Relaxed structures: amorphous Al39Hf27Ti26Ge8 oxide

A learned potential made each cell by melting and quenching, and DFT then relaxed it at 0 K.

A cell of the glass, with its volume free (Al14Ge3Hf10O65Ti9), relaxed in r2SCAN+rVV10:
101
Lattice="10.455 0 0 0 10.455 0 0 0 10.455" pbc="T T T"
O 7.897 0.201 0.018
O 9.275 4.755 0.105
O 5.086 4.883 0.277
Ti 2.893 1.853 0.403
Ge 0.742 4.543 0.491
O 3.681 0.026 0.641
O 3.404 7.572 0.649
O 1.26 6.161 0.819
O 8.782 8.511 0.754
O 2.413 3.731 0.913
O 6.149 9.144 1.108
O 1.267 8.611 1.279
O 7.725 2.87 1.41
Al 3.99 4.385 1.599
Al 0.647 10.206 1.726
O 1.645 1.263 1.833
Al 8.681 4.321 1.872
O 8.199 6.069 1.854
O 10.44 3.845 2.025
Hf 7.985 9.769 2.26
O 9.601 0.411 2.438
Hf 4.971 10.078 2.444
O 6.574 0.927 2.512
O 4.998 3.38 2.632
O 3.706 5.795 2.638
Hf 2.368 7.514 2.603
Al 6.66 2.68 3.014
Hf 0.947 2.464 3.305
O 8.936 8.275 3.417
O 3.727 8.794 3.414
O 3.818 0.949 3.472
O 7.885 4.012 3.504
O 1.227 9.292 3.537
Ti 7.98 6.695 3.598
O 6.426 9.136 3.68
O 2.545 3.435 3.817
O 6.181 6.444 4.026
O 1.258 6.69 3.978
Al 4.603 5.691 4.136
Ti 4.093 2.557 4.357
O 9.29 5.921 4.534
O 9.86 2.812 4.644
O 6.024 2.448 4.708
Hf 0.09 8.038 4.743
O 1.152 1.091 4.765
Hf 2.651 10.124 4.859
Al 8.903 4.25 5.056
O 3.965 6.879 5.292
O 4.642 4.386 5.363
Hf 5.705 8.183 5.368
O 9.29 10.143 5.53
O 7.716 7.561 5.823
Ti 10.006 1.38 5.938
O 3.485 1.683 5.91
O 4.397 9.659 5.872
O 1.594 8.941 6.105
O 7.519 4.498 6.247
Al 6.02 3.439 6.26
O 10.107 4.512 6.682
O 9.951 7.809 6.742
O 6.729 9.632 6.71
Al 7.376 6.193 6.939
Ti 8.562 9.136 6.9
O 8.826 2.266 7.001
Hf 3.985 5.679 7
O 5.721 6.742 7.055
Ti 5.315 0.363 7.177
O 6.012 1.928 7.179
O 2.603 3.827 7.226
O 1.816 6.405 7.15
O 0.863 1.571 7.3
Al 2.581 1.988 7.46
Ge 1.179 4.817 7.459
Al 1.064 8.044 7.6
O 5.28 4.24 7.808
O 3.478 0.491 8.04
O 9.737 10.178 8.14
Hf 8.963 3.822 8.331
O 8.235 5.75 8.407
O 8.07 8.485 8.784
O 3.557 6.009 8.941
O 2.218 8.65 8.893
Al 0.286 1.045 8.971
O 5.63 0.036 9.059
O 0.599 4.339 9.071
O 4.893 8.311 9.077
O 7.164 3.103 9.325
O 1.92 1.85 9.383
O 0.019 7.661 9.354
Ti 3.727 9.723 9.386
Al 5.462 3.657 9.453
O 9.559 2.261 9.633
Al 9.508 9.296 9.721
Ti 6.558 9.041 9.789
Ti 4.659 6.694 10.136
O 4.463 2.446 10.227
O 6.573 7.012 10.216
Hf 8.53 6.698 10.261
Al 1.597 7.653 10.307
Ge 7.979 1.925 10.407
O 0.257 10.42 10.392

A cell of the glass, with its volume free (Al14Ge3Hf9O63Ti9), relaxed in r2SCAN+rVV10:
98
Lattice="10.5165 0 0 0 10.5165 0 0 0 10.5165" pbc="T T T"
O 4.394 2.385 0.06
O 1.225 4.748 0.083
Ti 2.344 6.11 0.22
O 6.561 6.621 0.191
O 2.081 0.698 0.456
O 6.948 1.751 0.617
Al 7.933 7.639 0.601
Al 8.097 0.29 0.735
Ti 0.932 9.826 0.95
Al 5.174 6.076 1.101
O 9.313 6.718 1.074
O 1.947 8.377 1.222
O 4.822 0.128 1.334
Al 10.151 3.923 1.438
Al 5.272 1.86 1.53
O 9.714 10.047 1.535
O 4.614 7.658 1.658
O 0.649 2.636 1.878
Al 2.044 1.682 1.975
O 8.459 4.206 2.089
O 2.579 6.112 2.066
O 5.542 4.893 2.314
O 7.418 8.215 2.284
O 7.467 0.158 2.449
Al 3.034 7.838 2.549
O 3.613 2.226 2.583
Hf 5.686 9.369 2.56
Al 9.178 6.082 2.675
O 0.167 5.087 2.8
O 1.437 0.269 2.892
O 6.06 2.474 3.067
Ti 7.014 4.276 3.196
Hf 8.955 9.353 3.337
Ti 1.66 5.611 3.73
O 9.77 7.447 3.705
O 4.02 8.829 3.686
O 7.76 5.906 3.78
O 9.208 0.783 4.141
Ti 7.401 1.412 4.07
O 2.945 4.465 4.081
O 1.96 7.509 4.081
O 5.857 0.058 4.241
Ti 4.187 3.129 4.169
O 7.894 3.179 4.646
Hf 0.788 0.6 4.761
O 7.659 8.925 4.876
Al 7.604 7.152 5.003
O 10.432 9.336 4.972
O 5.605 4.218 5.064
Ti 0.174 7.634 5.434
O 3.502 2.449 5.613
O 0.995 5.753 5.596
O 6.055 6.983 5.646
Hf 3.388 8.661 5.551
O 2.367 10.294 5.566
Al 6.546 10.03 5.82
O 7.026 1.261 5.943
O 0.869 2.2 6.024
Al 5.103 5.647 6.045
O 9.032 6.764 6.01
O 3.556 6.455 6.169
Hf 7.074 3.274 6.568
O 4.986 9.41 6.575
O 1.76 7.978 6.683
Al 2.35 2.595 7.065
Ti 2.069 5.92 7.124
O 10.015 0.174 7.319
Al 10.239 1.871 7.4
O 7.298 9.434 7.465
O 8.749 2.737 7.624
O 5.474 4.81 7.551
O 7.875 5.093 7.625
O 2.784 4.323 7.686
Ge 9.223 6.333 7.743
O 10.196 8.032 7.668
O 0.137 5.34 8.05
Ge 5.722 8.91 8.144
O 3.518 1.908 8.247
O 6.198 2.44 8.223
O 0.941 2.618 8.439
O 5.411 7.242 8.396
Ge 1.363 8.545 8.44
Hf 8.99 9.61 8.633
O 2.672 9.682 8.63
Ti 6.629 5.917 8.921
Hf 4.571 3.579 8.968
O 2.033 6.944 8.99
O 8.221 7.136 8.971
Al 0.335 4.037 9.232
O 5.346 10.023 9.365
Hf 7.772 2.708 9.578
Hf 3.712 0.531 9.719
O 8.833 0.903 9.688
O 0.292 9.24 9.764
O 6.395 4.291 9.873
O 9.46 3.705 10.252
O 3.991 5.386 10.35
O 7.839 9.253 10.383

A cell of the glass, with its volume free (Al14Ge3Hf10O67Ti10), relaxed in r2SCAN+rVV10:
104
Lattice="10.6994 0 0 0 10.6994 0 0 0 10.6994" pbc="T T T"
O 0.375 6.498 0.13
O 8.185 2.599 0.345
O 6.352 8.78 0.31
Ti 6.558 1.875 0.448
Al 10.233 4.913 0.457
O 5.609 3.633 0.551
Al 4.512 8.594 0.564
O 4.78 6.832 0.783
Al 9.999 1.07 0.941
Ti 2.468 1.778 0.931
O 7.148 5.789 0.876
O 1.025 0.538 1.057
O 8.719 7.955 1.087
O 3.389 10.697 1.091
O 2.713 8.105 1.292
O 8.985 10.4 1.287
Al 1.211 7.176 1.544
Al 1.89 9.755 1.713
O 1.752 3.203 1.817
Hf 6.838 7.621 1.848
Al 6.056 4.721 1.955
O 0.425 8.66 2.007
O 6.005 1.045 2.073
O 9.656 4.763 2.101
O 9.96 2.129 2.321
O 4.154 4.725 2.264
O 3.692 1.95 2.433
Ti 3.952 6.583 2.398
O 5.004 8.916 2.372
Al 9.435 9.088 2.405
Ti 4.507 0.02 2.603
O 1.802 5.981 2.683
O 7.026 3.587 2.95
O 5.837 6.266 3.025
Ti 9.012 3.363 3.092
Ti 3.047 3.507 3.081
O 2.496 10.043 3.344
O 7.979 8.459 3.372
O 10.198 10.107 3.895
O 8.02 1.394 3.993
O 3.477 6.986 4.183
Hf 6.128 2.147 4.343
O 4.75 0.527 4.363
O 2.068 3.897 4.644
Ti 1.689 6.16 4.619
O 4.479 3.358 4.662
Ge 9.052 0.323 4.877
O 9.682 3.321 4.902
O 1.03 7.742 4.861
Al 7.458 8.377 5.016
Hf 1.461 9.76 4.976
O 1.408 1.007 5.41
O 5.792 8.792 5.356
O 0.283 5.354 5.613
O 7.087 3.424 5.734
O 8.163 9.8 5.734
Hf 0.786 2.758 5.829
O 5.957 6.057 5.929
Hf 4.447 7.372 5.873
Al 5.038 10.365 5.876
O 3.283 9.34 5.976
O 6.289 1.058 6.137
Al 3.559 3.98 6.067
O 8.326 7.371 6.143
O 9.601 1.288 6.289
O 2.951 5.736 6.284
Al 8.654 2.926 6.466
O 10.577 9.513 6.708
Ti 6.562 4.758 6.907
O 2.388 3.148 7.129
O 8.724 4.669 7.138
Ge 10.187 5.617 7.119
Ti 9.024 8.636 7.25
O 4.914 3.945 7.304
O 4.973 10.327 7.653
O 4.049 7.409 7.791
O 0.076 2.677 7.857
O 10.049 7.13 7.942
O 8.067 2.388 8.131
Al 2.619 6.284 8.068
Hf 10.569 0.347 8.157
Hf 6.614 0.792 8.159
O 0.921 5.248 8.171
Hf 3.177 9.376 8.212
O 8.167 10.052 8.216
O 1.753 0.115 8.357
O 1.825 7.766 8.68
Ti 1.588 3.57 8.88
O 6.381 5.094 8.89
O 3.058 4.964 9.174
O 7.882 7.519 9.204
O 5.534 2.032 9.344
Hf 4.731 3.837 9.441
Al 0.255 7.627 9.388
O 10.186 9.207 9.439
Al 9.209 2.883 9.509
O 8.996 4.842 9.831
O 9.881 1.196 9.86
Ge 7.596 5.939 9.864
O 3.952 9.348 9.881
O 2.904 2.626 10.002
O 7.027 0.368 10.167
O 0.243 3.525 10.263
Hf 8.185 9.366 10.309

A cell of the glass, with its volume free (Al14Ge3Hf10O65Ti9), relaxed in r2SCAN+rVV10:
101
Lattice="10.4633 0 0 0 10.4633 0 0 0 10.4633" pbc="T T T"
Ti 10.148 5.144 0.128
O 1.435 5.995 0.215
Ti 8.372 9.975 0.229
Al 6.05 1.65 0.266
O 5.903 3.443 0.33
O 6.771 8.869 0.546
O 1.61 8.977 0.5
O 8.514 4.043 0.62
O 7.679 1.257 0.779
O 2.494 1.123 0.935
O 3.284 3.757 0.984
O 10.389 1.857 1.096
O 6.579 6.299 1.147
Al 5.289 7.609 1.162
Al 6.939 4.543 1.257
O 0.796 4.074 1.38
O 9.39 6.307 1.381
O 3.607 6.676 1.544
Ti 8.179 7.583 1.458
Al 2.278 5.163 1.584
O 9.117 9.482 1.757
O 5.292 1.535 1.879
Ti 1.792 9.995 1.998
Ti 3.523 2.006 2.267
Al 0.175 2.874 2.65
O 5.141 8.363 2.787
O 6.643 3.905 2.87
O 3.232 0.237 3.094
O 1.886 8.417 3.112
O 1.954 2.646 3.17
O 7.727 7.854 3.185
O 0.511 10.431 3.161
O 7.365 0.137 3.253
Al 9.156 0.099 3.327
O 2.078 5.606 3.267
Hf 6.38 1.848 3.627
O 9.301 1.925 3.617
Hf 3.479 7.249 3.57
Al 6.473 9.109 3.768
O 10.322 4.185 3.892
O 4.356 2.416 4.017
O 4.781 5.834 4.269
Al 0.546 8.778 4.282
O 10.319 7.074 4.377
Ti 6.443 4.872 4.527
Ge 0.837 5.609 4.621
O 9.341 9.308 4.617
O 5.545 0.16 4.741
Al 3.817 10.382 4.705
O 7.732 5.957 4.888
Ti 2.617 2.542 4.977
Al 8.545 7.639 4.999
O 7.24 3.027 5.105
O 3.877 8.68 5.064
O 0.897 2.009 5.412
O 2.396 6.556 5.435
Hf 9.508 3.04 5.482
O 6.932 8.633 5.481
Al 3.918 5.376 5.819
O 1.39 9.215 5.78
O 2.819 4.013 5.867
O 3.066 0.918 5.984
O 5.466 4.445 6.108
O 0.192 4.841 6.164
O 7.693 0.849 6.347
Ti 6.353 10.064 6.539
O 9.12 7.176 6.769
Hf 2.922 8.262 6.811
Hf 1.005 0.536 6.901
O 8.404 4.096 6.992
O 5.366 1.53 7.119
O 4.223 6.592 7.112
O 9.826 1.811 7.154
Hf 6.617 3.111 7.196
Al 9.401 5.472 7.236
O 9.883 9.801 7.507
O 4.87 9.408 7.602
Ge 8.6 0.712 7.934
O 2.475 9.812 8.025
Hf 3.844 0.896 8.257
O 1.587 7.477 8.327
Ge 5.325 6.178 8.44
Hf 10.048 7.999 8.362
O 7.288 9.897 8.383
O 1.725 1.553 8.51
O 5.843 4.49 8.562
O 6.442 7.415 8.733
O 7.66 2.17 8.794
O 9.761 5.924 8.913
O 3.649 2.753 9.198
Al 5.84 9.107 9.264
O 10.43 3.456 9.505
O 9.468 0.592 9.579
O 4.018 5.773 9.629
O 5.204 0.459 9.742
Al 4.487 4.074 9.957
O 9.077 8.323 10.027
Hf 2.605 7.517 10.122
Hf 1.712 2.589 10.214
O 4.451 8.348 10.207
Ti 9.083 2.376 10.318

A cell of the glass, with its volume free (Al14Ge2Hf10O65Ti10), relaxed in r2SCAN+rVV10:
101
Lattice="10.4149 0 0 0 10.4149 0 0 0 10.4149" pbc="T T T"
O 4.999 7.344 0.09
O 3.502 2.204 0.203
Al 8.208 10.181 0.184
Al 2.009 1.253 0.311
Hf 5.715 1.832 0.307
O 4.882 10.075 0.432
Ti 5.422 5.576 0.531
O 7.552 8.543 0.458
O 2.122 9.938 0.69
O 6.376 3.838 0.844
O 7.289 0.895 1.138
O 0.989 2.093 1.421
O 1.46 5.08 1.36
Hf 8.58 7.01 1.498
O 10.399 7.99 1.478
Al 0.139 3.82 1.591
O 6.702 6.268 1.763
Ti 3.788 9.201 1.828
O 9.062 5.046 2.01
O 4.37 5.71 2.109
O 2.643 7.762 2.252
O 5.422 1.896 2.377
O 8.955 2.511 2.376
O 9.064 0.074 2.798
O 3.139 3.579 2.773
O 5.166 8.287 2.832
Ti 7.368 1.454 2.947
Al 1.043 8.159 2.888
O 3.392 0.066 2.97
Hf 0.222 1.281 3.066
Hf 2.558 5.472 3.111
O 0.482 3.703 3.35
Ti 5.542 6.625 3.287
Ti 4.015 2.292 3.53
O 8.308 7.845 3.483
Hf 8.675 4.016 3.804
O 0.947 6.634 3.779
O 1.006 9.703 3.768
O 6.905 10.35 4.024
O 7.144 2.801 4.123
Al 8.447 9.498 4.076
O 7.235 5.602 4.338
O 1.98 1.779 4.396
O 4.136 6.176 4.57
O 9.769 2.052 4.766
O 4.589 0.917 4.865
Al 0.948 3.262 5.041
O 4.414 3.414 5.039
Hf 2.65 10.318 5.014
O 2.063 4.743 5.197
Ge 7.879 6.957 5.261
Al 5.729 9.934 5.263
O 9.792 4.737 5.354
O 6.479 8.076 5.426
O 4.15 8.996 5.518
Ti 0.604 6.096 5.599
O 9.548 7.402 5.585
O 9.082 9.924 5.699
Al 3.756 4.897 6.015
Al 9.942 1.105 6.223
O 1.384 7.875 6.174
Al 10.263 8.786 6.524
O 0.88 10.372 6.534
Hf 4.824 2.095 6.555
O 5.48 5.483 6.628
Hf 4.81 7.453 6.642
O 6.265 0.507 6.702
O 0.731 2.65 6.692
O 3.242 0.806 6.89
O 6.705 3.03 6.99
O 7.897 6.386 7.066
O 3.216 6.384 7.2
O 3.61 3.632 7.357
Ti 6.912 4.797 7.538
O 0.505 5.839 7.512
O 9.117 1.504 7.733
Al 1.988 0.238 7.903
Al 1.785 7.257 7.858
Ti 7.311 1.408 7.999
O 10.009 8.12 8.229
O 5.449 8.454 8.159
O 8.806 4.391 8.271
Al 9.326 6.354 8.278
Hf 0.048 3.104 8.486
O 2.109 9.023 8.497
O 4.99 2.129 8.748
O 1.377 1.381 9.067
Ge 3.532 3.283 9.109
O 7.037 0.029 9.231
O 1.768 3.924 9.222
O 6.507 5.217 9.252
O 7.434 2.542 9.528
O 1.654 6.88 9.635
Ti 5.856 8.804 9.886
O 3.878 4.84 10.009
O 8.859 6.186 10.031
Hf 0.759 8.768 10.108
Ti 8.024 4.205 10.235
Al 2.153 5.354 10.218
O 9.859 10.2 10.219
O 9.787 3.531 10.408

A cell of the glass, with its volume free (Al14Ge3Hf9O63Ti9), relaxed in r2SCAN+rVV10:
98
Lattice="10.2926 0 0 0 10.2926 0 0 0 10.2926" pbc="T T T"
O 0.452 3.787 0.048
Ti 1.305 7.877 0.102
O 9.411 1.595 0.214
O 1.39 6.079 0.161
O 7.638 8.784 0.152
O 4.623 1.112 0.331
Ti 3.974 9.523 0.368
O 2.546 2.586 0.597
Al 10.104 5.346 0.556
Al 6.58 7.42 1.03
Ti 0.622 2.213 1.14
Hf 8.96 10.013 1.066
Al 4.555 4.951 1.169
O 10.07 8.119 1.217
O 5.194 3.267 1.404
O 5.295 8.749 1.394
O 0.708 0.26 1.461
O 7.171 1.298 1.467
O 2.535 8.481 1.483
O 3.2 0.333 1.795
O 5.811 5.925 1.753
Ti 3.868 2.06 2.005
O 3.128 5.121 2.143
O 9.89 5.527 2.253
O 7.537 7.303 2.542
O 10.289 2.761 2.763
Ge 1.894 9.638 2.76
O 7.568 3.977 2.926
O 8.704 9.625 2.894
Ti 6.756 2.265 2.991
Hf 9.447 7.501 3.108
Al 5.029 8.904 3.119
O 4.979 1.532 3.434
Al 9.284 4.301 3.434
O 2.888 2.853 3.551
O 1.593 0.764 3.825
Ge 3.135 4.602 3.774
Hf 6.539 5.844 3.755
O 0.899 8.52 3.823
O 4.941 7.295 3.861
O 3.56 9.504 3.933
O 7.625 1.461 4.23
O 6.292 9.457 4.231
O 8.798 5.9 4.373
O 4.735 4.709 4.523
Al 8.052 10.007 4.549
Al 0.295 1.775 4.589
O 1.935 5.302 4.827
Hf 3.348 1.076 4.888
O 9.64 3.321 5.001
O 8.868 8.373 5.017
O 9.706 0.347 5.228
O 6.944 4.411 5.332
Al 0.32 9.045 5.541
O 6.701 6.902 5.561
Hf 5.267 8.286 5.647
O 1.631 1.993 5.898
Al 8.425 6.893 5.955
O 4.426 2.246 6.146
Ti 8.363 3.702 6.264
O 0.406 7.321 6.329
O 3.109 7.723 6.298
Ti 2.041 6.266 6.369
O 4.271 10.101 6.4
Hf 5.286 4.014 6.46
O 1.682 9.781 6.63
O 6.906 2.52 6.754
O 6.766 9.655 6.754
O 8.764 5.44 7.003
O 3.682 5.248 7.318
Hf 5.745 1.02 7.362
Ge 1.408 1.156 7.479
O 5.115 7.662 7.608
O 8.388 7.725 7.639
Ti 3.3 9.052 7.743
O 1.092 5.591 7.894
O 10.095 0.9 8.017
O 6.278 5.006 7.968
O 8.88 3.363 8.086
Al 9.903 6.784 8.074
O 2.176 2.731 8.341
Al 4.973 6.091 8.555
Hf 6.847 8.581 8.562
O 2.644 0.408 8.712
O 4.969 2.5 8.707
Al 7.906 4.777 8.739
Al 8.888 1.801 8.826
O 0.466 8.159 8.884
O 4.999 9.781 8.868
O 7.268 1.019 8.984
Hf 2.136 4.54 9.197
Al 3.426 1.879 9.412
O 3.109 8.223 9.429
O 9.052 5.883 9.554
O 6.124 6.965 9.673
O 3.992 5.192 9.823
O 7.281 3.663 10.037
Ti 6.329 2.215 10.243
